Relaxed point defects in SrTiV2O8 (C2/m)

Each is one defect in a periodic cell, named by the atoms that it adds and removes. Nearby atoms may have rearranged, and its site needn't be the most stable one. Unless it was free, the lattice is the bulk crystal's, which may come from another functional.

Sr in place of one Ti atom (O64Sr9Ti7V16, charge -2), loosely relaxed in r2SCAN:
96
Lattice="0 -11.2157 0 -8.3882 -5.6078 -7.0902 8.7478 -5.6078 -7.2555" pbc="T T T"
O 0.669 -20.922 -12.675
O 0.511 -12.702 -12.707
V 1.501 -19.474 -12.48
V 1.48 -14.06 -12.506
O 0.471 -15.472 -12.195
O 0.418 -18.133 -12.149
O -1.674 -11.062 -12.048
O 2.655 -19.631 -11.174
O 2.578 -13.762 -11.167
O -1.643 -16.734 -11.034
Ti 4.508 -19.593 -10.828
Ti 0.265 -16.774 -10.757
Ti 4.41 -14.035 -10.783
Sr 0.301 -11.222 -10.769
Ti -3.97 -19.594 -10.691
Ti -3.88 -14.043 -10.739
O 2.176 -16.732 -10.483
O -2.05 -13.786 -10.352
O -2.121 -8.41 -10.341
O 4.346 -18.123 -9.568
O -4.044 -15.566 -9.537
O 4.568 -12.539 -9.522
O -4.052 -9.961 -9.512
O 0.121 -18.14 -9.372
O 2.223 -11.064 -9.424
O 0.059 -15.479 -9.317
O 4.494 -9.545 -9.256
V -5.145 -16.88 -9.152
V 3.296 -16.755 -9.208
O 4.079 -15.165 -9.231
O -4.271 -12.874 -9.191
V -5.079 -11.324 -9.163
O -4.341 -7.236 -9.149
V -0.945 -14.058 -9.016
V -0.96 -8.269 -9.042
V 3.784 -11.102 -8.905
O -0.127 -9.716 -8.858
O 0.024 -12.699 -8.837
O 2.498 -17.048 -7.781
O 6.938 -14.284 -7.787
O 6.879 -8.329 -7.815
O -5.693 -16.516 -7.638
O -1.708 -14.335 -7.566
O -5.574 -11.054 -7.609
O -1.67 -7.878 -7.578
Sr 7.964 -16.779 -7.309
Sr 4.558 -13.722 -7.184
O 3.615 -11.299 -7.236
Sr 4.372 -8.101 -7.246
O 5.356 -5.698 -7.17
Sr -0.14 -5.646 -7.168
Sr -4.182 -14.422 -7.141
Sr -8.087 -11.242 -7.101
Sr 0.972 -11.195 -7.128
Sr -4.027 -8.818 -7.129
O -6.531 -13.474 -6.684
O -6.498 -8.744 -6.694
O 1.995 -8.696 -6.65
O -2.664 -5.448 -6.683
O 2.048 -13.891 -6.627
O 6.442 -11.441 -6.644
O -2.538 -10.911 -6.633
V 5.163 -5.496 -5.502
O 4.436 -15.159 -5.172
V 5.631 -11.147 -5.224
O 4.85 -9.558 -5.203
V 1.321 -14.053 -5.134
O -3.881 -12.841 -5.115
V -3.082 -11.267 -5.115
V 1.334 -8.506 -5.122
O -3.944 -7.261 -5.076
V -3.135 -5.711 -5.119
O 0.334 -12.609 -4.997
O 0.33 -9.921 -4.969
O 0.417 -7.008 -5.014
O 0.386 -4.326 -5.022
O 4.586 -12.521 -4.863
O 4.364 -6.932 -4.905
O -4.156 -4.349 -4.755
O -4.181 -9.953 -4.728
O -1.758 -5.707 -4.097
O -1.798 -11.279 -3.985
O 2.456 -14.039 -3.88
O 2.542 -8.565 -3.943
Ti 0.083 -11.293 -3.59
Ti 0.095 -5.667 -3.597
O -2.279 -2.821 -3.306
O 1.965 -11.287 -3.196
O -2.371 -8.556 -3.24
O 1.95 -5.711 -3.12
O -0.172 -12.595 -2.169
O -0.156 -9.909 -2.222
O -0.236 -6.998 -2.179
O -0.19 -4.318 -2.184
V -1.159 -8.493 -2.065
V -1.141 -2.839 -2.054

Sr in place of one Ti atom (O64Sr9Ti7V16, charge -1, atomic moments summing to 0.8 μB), loosely relaxed in r2SCAN:
96
Lattice="0 -11.2157 0 -8.3882 -5.6078 -7.0902 8.7478 -5.6078 -7.2555" pbc="T T T"
O 0.67 -20.926 -12.682
O 0.512 -12.715 -12.726
V 1.51 -19.481 -12.478
V 1.489 -14.066 -12.513
O 0.424 -18.135 -12.156
O 0.477 -15.48 -12.205
O -1.661 -11.053 -12.07
O 2.652 -19.643 -11.181
O 2.572 -13.758 -11.179
O -1.628 -16.74 -11.038
Ti 0.267 -16.778 -10.753
Ti 4.422 -14.031 -10.787
Sr 0.299 -11.245 -10.769
Ti -3.989 -19.589 -10.685
Ti -3.889 -14.04 -10.734
O 2.164 -16.733 -10.485
O -2.043 -13.774 -10.341
O -2.123 -8.425 -10.333
O 4.339 -18.119 -9.576
O -4.037 -15.559 -9.533
O 4.556 -12.538 -9.525
O -4.073 -9.953 -9.487
O 0.122 -18.149 -9.376
O 2.215 -11.057 -9.415
O 0.055 -15.485 -9.312
O 4.491 -9.544 -9.268
V 3.296 -16.753 -9.208
O 4.065 -15.161 -9.237
O -4.273 -12.863 -9.183
V -5.142 -16.874 -9.148
V -5.092 -11.32 -9.145
O -4.332 -7.229 -9.146
V -0.948 -14.059 -9.011
V -0.965 -8.279 -9.045
V 3.782 -11.098 -8.907
O -0.129 -9.727 -8.856
O 0.032 -12.708 -8.823
O 2.501 -17.051 -7.783
O 6.94 -14.282 -7.79
O 6.878 -8.322 -7.822
O -5.688 -16.512 -7.632
O -1.705 -14.333 -7.554
O -5.606 -11.063 -7.583
O -1.662 -7.887 -7.573
Sr 7.938 -16.786 -7.329
Sr 4.556 -13.721 -7.183
O 3.623 -11.287 -7.236
Sr 4.371 -8.103 -7.246
O 5.336 -5.688 -7.175
Sr -4.178 -14.419 -7.142
Sr -8.135 -11.256 -7.135
Sr 0.992 -11.199 -7.109
Sr -4.016 -8.805 -7.122
Sr -0.103 -5.659 -7.143
O -6.533 -13.488 -6.695
O -6.492 -8.74 -6.712
O -2.636 -5.453 -6.693
O 2.05 -13.89 -6.619
O 6.432 -11.446 -6.646
O -2.544 -10.907 -6.636
O 1.99 -8.689 -6.648
V 5.166 -5.494 -5.504
O 4.438 -15.16 -5.158
V 5.628 -11.148 -5.225
O 4.862 -9.556 -5.195
V 1.323 -14.052 -5.128
O -3.89 -12.835 -5.118
V -3.084 -11.263 -5.117
V 1.337 -8.506 -5.117
O -3.946 -7.248 -5.078
V -3.126 -5.705 -5.127
O 0.335 -12.612 -4.994
O 0.336 -9.921 -4.966
O 0.419 -7.01 -5.005
O 0.391 -4.328 -5.018
O 4.588 -12.518 -4.856
O 4.38 -6.932 -4.899
O -4.143 -4.338 -4.774
O -4.184 -9.945 -4.731
O -1.758 -5.706 -4.098
O -1.799 -11.277 -3.991
O 2.457 -14.037 -3.869
O 2.554 -8.564 -3.941
Ti -4.223 -13.982 -3.579
Ti 0.082 -11.293 -3.591
Ti 0.093 -5.665 -3.597
O -2.28 -2.817 -3.315
O 1.966 -11.283 -3.188
O -2.379 -8.556 -3.244
O 1.949 -5.714 -3.108
O -0.172 -12.597 -2.172
O -0.161 -9.909 -2.224
O -0.241 -7 -2.183
O -0.195 -4.317 -2.186
V -1.162 -8.495 -2.07
V -1.143 -2.837 -2.059

Ti in place of one O atom (O63Sr8Ti9V16, charge +2), loosely relaxed in r2SCAN:
96
Lattice="0 -11.2157 0 -8.3882 -5.6078 -7.0902 8.7478 -5.6078 -7.2555" pbc="T T T"
O 1.163 -12.376 -12.457
V 1.636 -19.422 -12.352
V 1.531 -14.146 -12.365
O 1.264 -9.978 -12.411
O 0.412 -18.186 -12.102
O 0.341 -15.405 -12.103
O -1.239 -11.092 -11.862
O 2.61 -14.151 -11.057
O 2.657 -19.343 -11.013
O -1.668 -16.794 -11.012
Ti 0.429 -11.141 -10.97
Ti -4.032 -19.594 -10.684
Ti 0.197 -16.801 -10.705
Ti -4.031 -14.063 -10.683
Ti 4.486 -14.038 -10.72
Ti 4.523 -8.357 -10.648
O 2.113 -16.757 -10.335
O -2.126 -14.018 -10.284
O -2.11 -8.34 -10.349
O 0.227 -12.559 -9.777
O 0.237 -9.804 -9.687
O 4.457 -18.096 -9.47
O 4.294 -12.498 -9.539
O -4.092 -9.925 -9.504
O -4.207 -15.508 -9.294
O 0.037 -15.456 -9.258
V -0.781 -13.923 -9.263
V 3.254 -11.131 -9.283
O 0.002 -18.114 -9.246
V 3.359 -16.744 -9.183
O 4.221 -15.197 -9.222
O -4.285 -12.818 -9.218
V -5.162 -11.292 -9.205
O 4.08 -9.588 -9.21
V -0.826 -8.43 -9.248
O -4.296 -7.183 -9.091
V -5.164 -16.902 -8.935
O 2.348 -11.403 -7.934
O 2.737 -17.012 -7.672
O 6.945 -14.355 -7.741
O -1.275 -13.568 -7.706
O -1.397 -8.756 -7.718
O 6.994 -8.245 -7.675
O -5.638 -11.06 -7.639
Sr 8.127 -16.838 -7.363
O -5.785 -16.742 -7.26
Sr 4.458 -13.684 -7.187
Sr -0.051 -11.189 -7.236
Sr -3.999 -8.947 -7.15
Sr 4.361 -8.068 -7.154
Sr -3.779 -14.034 -7.128
Sr 0.286 -5.554 -7.071
Sr -8.171 -11.219 -7.034
O 5.632 -5.751 -6.973
O 6.204 -11.446 -6.658
O 1.842 -8.347 -6.675
O 1.949 -14.309 -6.6
O -2.573 -11.155 -6.633
O -6.49 -8.839 -6.557
O -2.447 -5.241 -6.601
O -6.331 -13.498 -6.515
Ti -5.81 -5.671 -5.38
V 5.486 -5.508 -5.333
V 5.541 -11.173 -5.162
V 1.274 -14.112 -5.099
O 4.687 -9.631 -5.123
V 1.232 -8.433 -5.14
O -4.337 -7.025 -5.127
V -3.096 -5.61 -5.117
O 4.7 -3.976 -5.122
O -3.864 -12.856 -4.953
O 0.42 -12.573 -5.047
V -3.064 -11.298 -5.041
O 0.347 -9.941 -5.017
O 4.453 -12.522 -4.88
O 0.227 -7.004 -4.906
O 0.215 -4.273 -4.856
O -4.054 -9.884 -4.767
O 4.602 -6.894 -4.788
O -4.457 -4.371 -4.799
O -1.744 -11.296 -3.976
O 2.505 -8.471 -3.99
O 2.485 -14.106 -3.887
O -1.935 -5.682 -3.857
Ti 0.142 -11.288 -3.627
Ti -0.039 -5.67 -3.5
O -2.373 -8.426 -3.221
O 1.873 -5.7 -3.146
O -2.36 -2.972 -3.143
O 1.994 -11.305 -2.984
O -0.17 -12.625 -2.214
O -0.147 -9.901 -2.242
V -1.155 -8.499 -2.008
O -0.25 -7.006 -2.046
O -0.193 -4.316 -2.046
V -1.13 -2.848 -1.954

Ti in place of one O atom (O63Sr8Ti9V16, charge +4, atomic moments summing to 1.6 μB), loosely relaxed in r2SCAN:
96
Lattice="0 -11.2157 0 -8.3882 -5.6078 -7.0902 8.7478 -5.6078 -7.2555" pbc="T T T"
O 1.192 -12.352 -12.455
V 1.543 -14.151 -12.364
V 1.653 -19.432 -12.26
O 1.353 -10.028 -12.287
O 0.409 -18.228 -12.053
O 0.382 -15.429 -12.123
O -1.32 -11.089 -11.915
O 2.625 -14.152 -11.073
Ti 0.262 -11.133 -11.054
O -1.653 -16.774 -11.031
O 2.665 -19.323 -10.924
Ti -4.055 -19.577 -10.678
Ti 0.185 -16.796 -10.681
Ti 4.508 -14.099 -10.705
Ti 4.545 -8.334 -10.644
O 2.12 -16.754 -10.327
O -2.111 -13.941 -10.316
O -2.121 -8.341 -10.347
O 0.308 -12.529 -9.834
O 0.235 -9.819 -9.738
O 4.248 -12.469 -9.625
O 4.486 -18.09 -9.469
O -4.099 -9.909 -9.507
O -4.159 -15.506 -9.327
O 0.029 -15.423 -9.285
V -0.756 -13.872 -9.309
V -0.823 -8.431 -9.265
O -0.012 -18.102 -9.23
V 3.356 -16.756 -9.175
O 4.207 -15.185 -9.21
O -4.28 -12.814 -9.23
V -5.154 -11.285 -9.196
O 4.101 -9.581 -9.174
V 3.294 -11.116 -9.138
O -4.289 -7.15 -9.093
V -5.15 -16.874 -9.004
O -1.235 -13.503 -7.756
O 2.721 -17.047 -7.679
O 6.942 -14.362 -7.738
O 2.56 -11.45 -7.698
O -1.378 -8.797 -7.743
O 6.99 -8.175 -7.723
O -5.615 -11.072 -7.626
Sr 8.03 -16.942 -7.441
O -5.82 -16.684 -7.344
Sr 4.414 -13.633 -7.178
Sr 0.014 -11.149 -7.22
Sr -3.964 -8.945 -7.156
Sr 0.282 -16.691 -7.062
Sr -3.724 -13.999 -7.144
Sr 4.332 -8.083 -7.149
Sr -8.146 -11.305 -7.016
O 5.532 -5.721 -7.003
O 6.167 -11.449 -6.668
O 1.821 -8.436 -6.682
O 1.903 -14.371 -6.576
O -2.522 -11.176 -6.596
O -6.461 -8.817 -6.548
O -2.443 -5.159 -6.544
O -6.325 -13.508 -6.425
Ti -5.808 -5.674 -5.527
V 5.372 -5.48 -5.375
V 5.536 -11.156 -5.166
O -4.336 -6.992 -5.214
O 4.637 -15.158 -5.142
V 1.249 -14.114 -5.076
O 0.421 -12.553 -5.074
O 4.707 -9.6 -5.124
V 1.222 -8.442 -5.143
V -3.093 -5.599 -5.081
V -3.051 -11.313 -5.025
O 0.291 -9.918 -4.983
O -3.866 -12.868 -4.95
O 0.259 -6.982 -4.933
O 4.447 -12.494 -4.849
O -4.045 -9.886 -4.771
O 4.528 -6.858 -4.807
O -4.503 -4.406 -4.785
O 0.177 -4.251 -4.788
O 2.507 -8.479 -4
O 2.473 -14.082 -3.874
O -1.766 -11.325 -3.924
O -1.928 -5.752 -3.844
Ti 0.128 -11.304 -3.64
Ti 4.348 -8.439 -3.606
Ti -0.02 -5.704 -3.485
O -2.372 -8.439 -3.204
O -2.361 -3.03 -3.172
O 1.874 -5.693 -3.13
O 2.024 -11.279 -3.049
O -0.121 -12.702 -2.284
O -0.157 -9.963 -2.217
O -0.213 -7.061 -2.056
V -1.141 -8.536 -1.995
O -0.24 -4.383 -2
V -1.123 -2.89 -1.982

Ti in place of one O atom (O63Sr8Ti9V16, charge +6), loosely relaxed in r2SCAN:
96
Lattice="0 -11.2157 0 -8.3882 -5.6078 -7.0902 8.7478 -5.6078 -7.2555" pbc="T T T"
O 1.3 -10.023 -12.572
O 1.113 -12.421 -12.503
V 1.667 -19.477 -12.291
V 1.574 -14.18 -12.306
O 0.437 -15.474 -12.106
O 0.443 -18.289 -12.038
O -1.224 -11.032 -11.796
O -1.596 -16.83 -11.017
Ti 0.394 -11.313 -11.025
O 2.639 -19.635 -10.861
O 2.592 -14.015 -10.942
Ti 4.465 -14.191 -10.838
Ti -3.99 -19.604 -10.697
Ti 0.226 -16.837 -10.671
Ti -4.046 -14.079 -10.667
O 2.479 -11.266 -10.631
Ti 4.582 -8.254 -10.554
O 2.18 -16.829 -10.36
O -2.014 -8.414 -10.345
O -2.134 -14.121 -10.217
O 0.112 -12.544 -9.73
O 0.55 -9.796 -9.728
O -4.004 -9.957 -9.531
O 4.559 -18.037 -9.429
O -4.213 -15.547 -9.267
O 0.109 -15.496 -9.268
V 2.445 -10.147 -9.287
V -0.726 -8.497 -9.272
O 0.04 -18.166 -9.213
V 3.362 -16.733 -9.151
O 4.15 -15.148 -9.224
V -0.793 -14.011 -9.22
O -4.285 -12.86 -9.195
V -5.093 -11.3 -9.213
O 4.033 -9.489 -9.093
O -4.245 -7.175 -9.113
V -5.14 -16.931 -8.909
O 2.245 -11.089 -7.976
O -1.291 -8.926 -7.771
O 2.743 -17.01 -7.655
O -5.613 -11.026 -7.676
O 7.057 -8.324 -7.686
O 7.14 -14.286 -7.607
O -1.263 -13.731 -7.645
Sr 8.118 -16.822 -7.438
O -5.684 -16.827 -7.188
Sr 4.585 -13.662 -7.166
Sr -3.898 -8.932 -7.238
Sr -3.774 -14.057 -7.128
Sr -0.135 -11.357 -7.138
Sr 4.479 -8.069 -7.053
Sr 0.295 -5.603 -7.064
Sr -8.145 -11.3 -7.025
O 5.668 -5.756 -6.919
O 1.856 -8.399 -6.757
O 6.2 -11.474 -6.656
O -2.66 -11.321 -6.711
O 2.066 -14.232 -6.573
O -2.343 -5.513 -6.546
O -6.264 -13.431 -6.386
O -6.323 -8.837 -6.419
Ti -5.845 -5.608 -5.353
V 5.491 -5.492 -5.293
V 1.253 -8.489 -5.21
O 4.727 -15.169 -5.144
V 1.361 -14.128 -5.087
V -3.088 -11.393 -5.109
V 5.583 -11.185 -5.148
O 4.753 -9.637 -5.085
V -3.02 -5.666 -5.055
O 0.481 -12.604 -5.009
O 0.365 -9.985 -5.044
O -4.285 -6.99 -4.998
O -4.367 -4.425 -4.97
O -3.983 -12.873 -4.925
O 0.264 -7.057 -4.923
O 0.303 -4.308 -4.881
O 4.49 -12.523 -4.849
O -3.961 -9.857 -4.817
O 4.641 -6.875 -4.721
O -1.737 -11.437 -4.134
O 2.539 -8.516 -4.065
O -1.859 -5.675 -3.864
O 2.544 -14.132 -3.84
Ti 0.149 -11.314 -3.639
Ti 0.132 -5.686 -3.537
O 1.967 -5.73 -3.207
O -2.396 -3.103 -3.128
O 1.938 -11.285 -2.858
O -2.707 -8.015 -2.806
O -0.424 -9.892 -2.397
O -0.225 -12.647 -2.262
O -0.181 -7.032 -2.079
O -0.133 -4.354 -2.071
V -1.102 -2.917 -1.969
V -1.212 -8.409 -1.946

Ti in place of one O atom (O63Sr8Ti9V16, charge +3, atomic moments summing to 0.9 μB), loosely relaxed in r2SCAN:
96
Lattice="0 -11.2157 0 -8.3882 -5.6078 -7.0902 8.7478 -5.6078 -7.2555" pbc="T T T"
O 1.187 -12.372 -12.45
V 1.522 -14.153 -12.356
O 1.282 -9.985 -12.396
V 1.626 -19.421 -12.341
O 0.402 -18.19 -12.093
O 0.338 -15.412 -12.098
O -1.235 -11.096 -11.893
O 2.611 -14.154 -11.066
O 2.651 -19.339 -11.006
O -1.672 -16.794 -11.002
Ti 0.4 -11.143 -10.969
Ti -4.029 -19.594 -10.691
Ti 0.186 -16.805 -10.696
Ti -4.029 -14.059 -10.69
Ti 4.492 -14.046 -10.713
Ti 4.513 -8.342 -10.642
O 2.109 -16.757 -10.332
O -2.128 -14.02 -10.285
O -2.111 -8.337 -10.344
O 0.237 -12.562 -9.784
O 0.241 -9.81 -9.689
O 4.287 -12.496 -9.561
O 4.457 -18.095 -9.465
O -4.085 -9.919 -9.505
O -4.201 -15.518 -9.296
O 0.032 -15.457 -9.254
V -0.78 -13.923 -9.266
V 3.244 -11.133 -9.295
O 0.005 -18.118 -9.239
V 3.353 -16.743 -9.181
O 4.212 -15.19 -9.227
O -4.277 -12.82 -9.222
V -5.147 -11.29 -9.202
O 4.071 -9.592 -9.224
V -0.823 -8.432 -9.248
O -4.296 -7.168 -9.093
V -5.171 -16.898 -8.947
O 2.363 -11.407 -7.933
O 2.736 -17.009 -7.672
O 6.948 -14.359 -7.748
O -1.275 -13.56 -7.714
O -1.392 -8.763 -7.721
O 6.99 -8.232 -7.691
O -5.619 -11.063 -7.637
Sr 8.12 -16.85 -7.378
O -5.812 -16.735 -7.277
Sr 4.457 -13.673 -7.188
Sr -0.044 -11.188 -7.234
Sr -3.995 -8.937 -7.154
Sr 4.354 -8.08 -7.155
Sr -3.774 -14.027 -7.128
Sr 0.286 -5.555 -7.064
Sr -8.16 -11.229 -7.03
O 5.615 -5.745 -6.98
O 6.203 -11.444 -6.65
O 1.838 -8.346 -6.668
O 1.948 -14.311 -6.588
O -2.566 -11.151 -6.623
O -2.429 -5.242 -6.583
O -6.342 -13.491 -6.503
O -6.496 -8.854 -6.544
Ti -5.813 -5.665 -5.402
V 5.477 -5.507 -5.344
V 5.54 -11.172 -5.157
V 1.276 -14.112 -5.089
O 4.69 -9.627 -5.12
V 1.231 -8.436 -5.134
O -4.341 -7.002 -5.143
V -3.071 -5.608 -5.096
O 4.7 -3.972 -5.125
O -3.874 -12.847 -4.952
O 0.421 -12.569 -5.045
V -3.069 -11.295 -5.04
O 0.338 -9.939 -5.015
O 4.451 -12.519 -4.875
O 0.23 -7.007 -4.896
O -4.053 -9.873 -4.771
O 4.598 -6.889 -4.793
O -4.451 -4.378 -4.816
O 0.219 -4.274 -4.841
O -1.754 -11.295 -3.965
O 2.51 -8.473 -3.988
O 2.49 -14.103 -3.879
O -1.918 -5.697 -3.842
Ti 0.125 -11.291 -3.633
Ti -0.011 -5.674 -3.487
O -2.373 -8.421 -3.219
O -2.373 -2.986 -3.154
O 1.885 -5.7 -3.143
O 1.998 -11.302 -2.995
O -0.168 -12.634 -2.233
O -0.14 -9.906 -2.245
V -1.148 -8.502 -2.011
O -0.241 -7.011 -2.044
O -0.207 -4.324 -2.043
V -1.138 -2.852 -1.967

Ti in place of one O atom (O63Sr8Ti9V16, charge +5, atomic moments summing to 0.9 μB), loosely relaxed in r2SCAN:
96
Lattice="0 -11.2157 0 -8.3882 -5.6078 -7.0902 8.7478 -5.6078 -7.2555" pbc="T T T"
O 1.233 -10.014 -12.561
O 1.064 -12.446 -12.522
V 1.656 -19.5 -12.29
V 1.572 -14.172 -12.324
O 0.441 -15.48 -12.12
O 0.439 -18.291 -12.034
O -1.241 -11.033 -11.778
O -1.603 -16.823 -11.022
O 2.598 -14.023 -10.957
Ti 0.426 -11.294 -11.042
O 2.637 -19.627 -10.859
Ti 4.466 -14.193 -10.85
Ti -3.987 -19.601 -10.686
Ti 0.229 -16.838 -10.686
Ti -4.036 -14.083 -10.664
O 2.469 -11.271 -10.635
Ti 4.58 -8.301 -10.567
O 2.172 -16.831 -10.369
O -2.025 -8.409 -10.343
O -2.13 -14.117 -10.231
O 0.116 -12.541 -9.737
O 0.528 -9.781 -9.733
O 4.545 -18.051 -9.45
O -4.014 -9.957 -9.523
O -4.206 -15.545 -9.268
O 0.11 -15.489 -9.28
V 2.441 -10.136 -9.277
V -0.73 -8.492 -9.271
O 0.03 -18.157 -9.213
V 3.363 -16.745 -9.166
O 4.145 -15.158 -9.228
V -0.787 -14 -9.23
O -4.28 -12.863 -9.19
V -5.098 -11.308 -9.209
O 4.058 -9.493 -9.103
O -4.251 -7.182 -9.109
V -5.144 -16.928 -8.898
O 2.215 -11.071 -7.962
O -1.294 -8.92 -7.767
O 2.74 -17.018 -7.668
O -1.261 -13.725 -7.654
O -5.618 -11.035 -7.669
O 7.051 -8.312 -7.687
O 7.145 -14.285 -7.596
Sr 8.138 -16.817 -7.416
O -5.684 -16.812 -7.211
Sr 4.594 -13.692 -7.164
Sr -3.907 -8.929 -7.232
Sr -3.783 -14.097 -7.119
Sr -0.146 -11.352 -7.143
Sr 4.481 -8.059 -7.069
Sr 0.286 -5.598 -7.068
Sr -8.137 -11.318 -7.023
O 5.676 -5.749 -6.918
O 6.209 -11.478 -6.659
O -2.661 -11.316 -6.718
O 1.87 -8.376 -6.739
O 2.074 -14.233 -6.574
O -2.361 -5.473 -6.557
O -6.279 -13.459 -6.394
O -6.33 -8.831 -6.441
Ti -5.816 -5.635 -5.312
V 5.497 -5.497 -5.284
V 5.579 -11.186 -5.154
V 1.261 -8.48 -5.197
O 4.721 -15.175 -5.132
V 1.365 -14.125 -5.088
V -3.081 -11.403 -5.112
O 4.744 -9.641 -5.095
V -3.028 -5.653 -5.056
O 0.485 -12.604 -5.013
O 0.374 -9.98 -5.046
O -4.256 -7.016 -4.979
O -3.973 -12.874 -4.934
O 4.491 -12.531 -4.858
O 0.265 -7.053 -4.917
O -4.328 -4.385 -4.903
O 0.31 -4.306 -4.884
O -3.962 -9.869 -4.817
O 4.64 -6.887 -4.727
O -1.724 -11.438 -4.142
O 2.538 -8.512 -4.047
O -1.848 -5.668 -3.865
O 2.54 -14.129 -3.839
Ti 0.164 -11.311 -3.637
Ti 0.111 -5.677 -3.531
O 1.962 -5.734 -3.197
O -2.366 -3.072 -3.134
O 1.94 -11.276 -2.871
O -2.702 -8.029 -2.793
O -0.422 -9.891 -2.393
O -0.206 -12.64 -2.252
O -0.18 -7.033 -2.076
O -0.126 -4.352 -2.064
V -1.091 -2.906 -1.965
V -1.21 -8.412 -1.939

Ti in place of one Sr atom (O64Sr7Ti9V16, charge +2), loosely relaxed in r2SCAN:
96
Lattice="0 -11.2157 0 -8.3882 -5.6078 -7.0902 8.7478 -5.6078 -7.2555" pbc="T T T"
Ti 0.369 -22.394 -14.333
O 0.633 -21.171 -12.783
O 0.629 -12.452 -12.746
V 1.554 -19.604 -12.519
V 1.541 -14.022 -12.508
O 0.524 -18.204 -12.231
O 0.51 -15.421 -12.213
O 2.658 -19.693 -11.226
O -1.572 -16.829 -11.163
O 2.659 -13.94 -11.226
O -1.503 -11.206 -11.183
Ti 0.449 -11.232 -11.041
Ti 4.551 -19.624 -10.799
Ti 0.31 -16.82 -10.837
Ti 4.548 -14.023 -10.797
Ti -4.024 -14.004 -10.702
O 2.303 -11.205 -10.734
O 2.173 -16.821 -10.439
O -2.162 -14.111 -10.283
O -2.168 -8.318 -10.285
O 0.247 -12.623 -9.798
O 0.242 -9.808 -9.797
O 4.28 -18.308 -9.36
O 0.074 -18.162 -9.38
O 0.067 -15.491 -9.368
O 4.352 -12.648 -9.437
V 3.372 -11.213 -9.383
O 4.344 -9.772 -9.425
O 4.263 -15.33 -9.348
V -0.779 -13.975 -9.296
O -4.199 -12.662 -9.331
O -4.19 -9.783 -9.348
V -0.778 -8.459 -9.305
O -4.465 -18.276 -9.194
V 3.352 -16.826 -9.205
O -4.455 -15.382 -9.198
V -5.199 -11.218 -9.172
V -5.426 -16.826 -8.997
O 2.624 -11.221 -7.901
O 2.672 -16.844 -7.685
O -1.268 -13.699 -7.728
O 6.805 -13.704 -7.688
O -5.819 -11.198 -7.652
O -1.255 -8.742 -7.73
O 6.829 -8.734 -7.685
O -6.466 -16.821 -7.573
Sr 8.638 -11.192 -7.275
Sr 0.168 -16.836 -7.192
Sr 4.233 -13.829 -7.196
Sr 4.245 -8.581 -7.194
Sr -3.819 -13.895 -7.142
Sr 0.192 -11.137 -7.135
Sr -3.841 -8.571 -7.144
O 6.798 -5.607 -6.767
O -6.383 -13.74 -6.66
O 6.013 -11.222 -6.724
O -6.412 -8.672 -6.659
O -2.335 -5.596 -6.667
O 1.663 -13.681 -6.61
O 1.652 -8.784 -6.603
O -2.276 -11.199 -6.462
V 5.775 -5.604 -5.343
V 5.497 -11.217 -5.157
V 1.141 -13.976 -5.058
O 4.808 -7.054 -5.13
V -2.998 -5.609 -5.136
O 4.805 -4.152 -5.139
O 4.507 -12.652 -4.96
V -3.019 -11.216 -4.976
O 4.521 -9.77 -4.964
V 1.142 -8.47 -5.044
O -3.907 -7.102 -4.985
O 0.285 -6.954 -5.013
O 0.285 -4.277 -5.021
O -3.921 -4.126 -4.975
O -3.981 -12.663 -4.925
O -3.999 -9.783 -4.913
O 0.113 -12.621 -4.567
O 0.117 -9.818 -4.563
O 2.499 -14.123 -4.037
O 2.504 -8.317 -4.03
O -1.809 -5.609 -3.915
O -1.942 -11.213 -3.632
Ti 0.07 -5.614 -3.564
Ti 4.361 -2.824 -3.621
Ti -0.095 -11.241 -3.294
O 1.946 -5.614 -3.254
O 1.86 -11.214 -3.164
O -2.305 -8.49 -3.113
O -2.305 -2.735 -3.113
O -0.142 -6.999 -2.167
O -0.13 -4.209 -2.182
V -1.162 -2.823 -1.855
V -1.17 -8.393 -1.848
O -0.276 -12.459 -1.62
O -0.272 -9.964 -1.587
